Relaxed structures: Fm-3m Cu(100) on P42/nmc HfO2(001)

2 cells of Cu(100) on 1 of HfO2(001), with [010] along [100]; the film is strained by −0.1% and −0.1% in the plane and +0.2% along its normal. The learned potential PET-MAD placed the film on the substrate, for up to three pairs of terminations. DFT then relaxed up to 6 Å on each side of the interface, with the rest of the substrate held and the rest of the film rigid, and the same atoms of each slab alone.

The strained slab of Fm-3m Cu(100) alone (Cu14), relaxed in r2SCAN+rVV10:
14
Lattice="3.5642 0 0 0 3.5642 0 0 0 24" pbc="T T F"
Cu 3.329 1.772 6.74
Cu 1.546 3.555 6.74
Cu 1.546 1.775 8.465
Cu 3.329 3.557 8.465
Cu 3.329 1.776 10.243
Cu 1.547 3.556 10.245
Cu 1.548 1.775 12.001
Cu 3.33 3.557 12.001
Cu 3.33 1.776 13.758
Cu 1.548 3.558 13.758
Cu 1.546 1.774 15.539
Cu 3.328 3.556 15.539
Cu 3.328 1.773 17.26
Cu 1.545 3.555 17.26
